Relaxed structures: I4/mcm Mo2B(211) on Pnma BaH2(100)

2 cells of Mo2B(211) on 2 of BaH2(100), with [11-3] along [010]; the film is strained by +1.6% and −4.1% in the plane and +0.9% along its normal. The learned potential PET-MAD placed the film on the substrate, for up to three pairs of terminations. DFT then relaxed up to 6 Å on each side of the interface, with the rest of the substrate held and the rest of the film rigid, and the same atoms of each slab alone.

The interface (24 B, 24 Ba, 48 H and 48 Mo atoms), relaxed in r2SCAN+rVV10:
144
Lattice="-8.2546 0 0 -4.1273 -7.8268 0 0 0 46.08" pbc="T T F"
H -9.281 -2.493 6.855
H -5.154 -2.493 6.855
H -9.281 -7.21 7.194
H -5.153 -7.21 7.194
Ba -7.216 -0.992 7.787
Ba -3.088 -0.992 7.787
Ba -9.283 -4.789 8.127
Ba -5.155 -4.789 8.127
H -7.222 -3.447 8.773
H -3.095 -3.447 8.773
H -11.348 -6.413 9.431
H -7.22 -6.413 9.431
H -5.159 -1.446 9.908
H -1.032 -1.446 9.908
H -9.285 -4.467 10.71
H -5.157 -4.467 10.71
Ba -7.22 -3.008 11.343
Ba -3.093 -3.008 11.343
Ba -9.285 -6.953 11.425
Ba -5.158 -6.953 11.425
H -7.223 -0.549 12.104
H -3.095 -0.549 12.104
H -7.223 -5.339 12.887
H -3.095 -5.339 12.887
H -9.287 -2.487 13.285
H -5.159 -2.487 13.285
H -9.287 -7.278 14.068
H -5.159 -7.278 14.068
Ba -7.223 -0.893 14.705
Ba -3.095 -0.893 14.705
Ba -9.287 -4.806 14.84
Ba -5.159 -4.806 14.84
H -7.223 -3.365 15.477
H -3.095 -3.365 15.477
H -11.35 -6.401 16.261
H -7.223 -6.401 16.261
H -5.159 -1.426 16.658
H -1.032 -1.426 16.658
H -9.287 -4.462 17.441
H -5.159 -4.462 17.441
Ba -7.223 -3.02 18.078
Ba -3.095 -3.02 18.078
Ba -9.287 -6.934 18.213
Ba -5.159 -6.934 18.213
H -7.223 -0.549 18.85
H -3.095 -0.549 18.85
H -7.223 -5.339 19.634
H -3.095 -5.339 19.634
H -9.287 -2.487 20.031
H -5.159 -2.487 20.031
H -9.287 -7.278 20.815
H -5.159 -7.278 20.815
Ba -7.227 -0.893 21.436
Ba -3.114 -0.907 21.43
Ba -9.271 -4.778 21.59
Ba -5.159 -4.82 21.612
H -7.194 -3.351 22.201
H -3.112 -3.37 22.202
H -7.28 -6.441 23.037
H -11.406 -6.479 23.123
H -1.059 -1.403 23.311
H -5.198 -1.343 23.492
H -9.191 -4.36 24.136
H -5.187 -4.527 24.223
Ba -5.363 -7.049 24.908
Ba -3.104 -2.996 24.883
Ba -7.135 -2.909 24.882
Ba -9.283 -6.784 24.989
H -0.88 -1.657 25.882
H -3.378 -0.599 25.965
H -9.998 -4.657 26.577
H -4.657 -5.719 26.985
B -7.31 -6.193 27.544
B -5.252 -2.292 27.516
Mo -11.15 -5.609 27.722
Mo -0.911 -1.698 27.692
Mo -3.742 -0.547 27.773
Mo -5.8 -4.448 27.915
Mo -8.594 -4.295 27.998
Mo -6.484 -0.365 28.044
B -6.974 -2.551 28.091
B -9.016 -6.486 28.247
Mo -5.181 -7.116 28.32
Mo -3.136 -3.143 28.352
B -11.546 -6.826 29.677
B -9.429 -2.918 29.668
Mo -7.285 -6.249 29.808
Mo -5.244 -2.318 29.806
Mo -10.058 -5.061 30.111
Mo -4.587 -4.983 30.123
Mo -7.975 -1.175 30.103
Mo -2.497 -1.081 30.129
Mo -9.381 -7.678 30.495
Mo -7.312 -3.783 30.522
B -5.183 -7.14 30.645
B -3.171 -3.217 30.672
B -7.385 -7.436 31.816
B -5.315 -3.515 31.821
Mo -11.502 -6.869 31.964
Mo -9.439 -2.951 31.962
Mo -6.032 -5.634 32.341
Mo -3.963 -1.714 32.336
Mo -8.762 -5.637 32.361
Mo -6.699 -1.72 32.358
Mo -3.287 -4.403 32.737
Mo -1.224 -0.49 32.737
B -9.485 -7.739 32.916
B -7.421 -3.826 32.916
B -9.533 -4.131 34.015
B -7.469 -0.217 34.015
Mo -7.472 -7.468 34.192
Mo -5.408 -3.554 34.192
Mo -10.252 -6.243 34.553
Mo -4.721 -6.196 34.581
Mo -8.189 -2.329 34.553
Mo -2.657 -2.283 34.581
Mo -7.525 -5.021 34.902
Mo -5.461 -1.108 34.902
B -3.282 -4.398 35.048
B -1.218 -0.484 35.048
B -5.688 -4.744 36.308
B -3.624 -0.83 36.308
Mo -9.616 -4.184 36.451
Mo -7.553 -0.271 36.451
Mo -6.175 -6.939 36.776
Mo -8.981 -6.757 36.84
Mo -4.111 -3.025 36.776
Mo -6.917 -2.843 36.84
Mo -3.546 -5.634 37.017
Mo -1.482 -1.721 37.017
B -7.415 -5.03 37.204
B -5.351 -1.116 37.204
B -10.044 -5.401 38.724
Mo -5.558 -4.761 38.651
B -7.981 -1.488 38.724
Mo -3.495 -0.848 38.651
Mo -10.469 -7.604 38.85
Mo -8.405 -3.691 38.85
Mo -4.989 -7.413 38.995
Mo -2.926 -3.499 38.995
Mo -7.841 -6.221 39.105
Mo -5.777 -2.307 39.105
B -3.486 -5.704 39.261
B -1.422 -1.791 39.261

The strained slab of I4/mcm Mo2B(211) alone (24 B and 48 Mo atoms), relaxed in r2SCAN+rVV10:
72
Lattice="-8.2546 0 0 -4.1273 -7.8268 0 0 0 25.6" pbc="T T F"
B -7.29 -6.188 6.909
B -5.227 -2.275 6.909
Mo -2.985 -5.632 7.088
Mo -0.921 -1.718 7.088
Mo -5.828 -4.445 7.267
Mo -3.764 -0.532 7.267
B -9.004 -6.428 7.354
Mo -8.533 -4.258 7.381
B -6.94 -2.515 7.354
Mo -6.469 -0.345 7.381
Mo -5.221 -7.092 7.568
Mo -3.157 -3.178 7.568
B -11.559 -6.81 8.993
B -9.495 -2.897 8.993
Mo -7.309 -6.219 9.178
Mo -5.246 -2.305 9.178
Mo -10.074 -5.06 9.406
Mo -8.01 -1.146 9.406
Mo -4.612 -4.963 9.453
Mo -2.548 -1.049 9.453
Mo -9.41 -7.66 9.844
Mo -7.346 -3.746 9.844
B -5.218 -7.123 9.951
B -3.154 -3.209 9.951
B -7.427 -7.416 11.171
B -5.363 -3.502 11.171
Mo -11.546 -6.839 11.296
Mo -9.482 -2.925 11.296
Mo -8.8 -5.612 11.691
Mo -6.059 -5.61 11.667
Mo -6.737 -1.698 11.691
Mo -3.996 -1.696 11.667
Mo -3.321 -4.38 12.073
Mo -1.258 -0.467 12.073
B -9.519 -7.717 12.252
B -7.455 -3.803 12.252
B -9.567 -4.108 13.351
B -7.503 -0.195 13.351
Mo -7.506 -7.445 13.527
Mo -5.442 -3.532 13.527
Mo -10.286 -6.22 13.888
Mo -4.755 -6.173 13.917
Mo -8.223 -2.307 13.888
Mo -2.691 -2.26 13.917
Mo -7.559 -4.999 14.238
Mo -5.496 -1.085 14.238
B -3.316 -4.375 14.384
B -1.252 -0.462 14.384
B -5.722 -4.721 15.644
B -3.659 -0.808 15.644
Mo -9.65 -4.162 15.787
Mo -7.587 -0.248 15.787
Mo -6.209 -6.916 16.111
Mo -4.145 -3.003 16.111
Mo -9.015 -6.734 16.175
Mo -6.952 -2.821 16.175
Mo -3.58 -5.612 16.353
Mo -1.516 -1.698 16.353
B -7.449 -5.007 16.54
B -5.386 -1.093 16.54
Mo -5.592 -4.738 17.986
Mo -3.529 -0.825 17.986
B -10.078 -5.379 18.059
B -8.015 -1.465 18.059
Mo -10.503 -7.582 18.186
Mo -8.439 -3.668 18.186
Mo -5.023 -7.39 18.33
Mo -2.96 -3.477 18.33
Mo -7.875 -6.198 18.441
Mo -5.811 -2.285 18.441
B -3.52 -5.681 18.597
B -1.456 -1.768 18.597
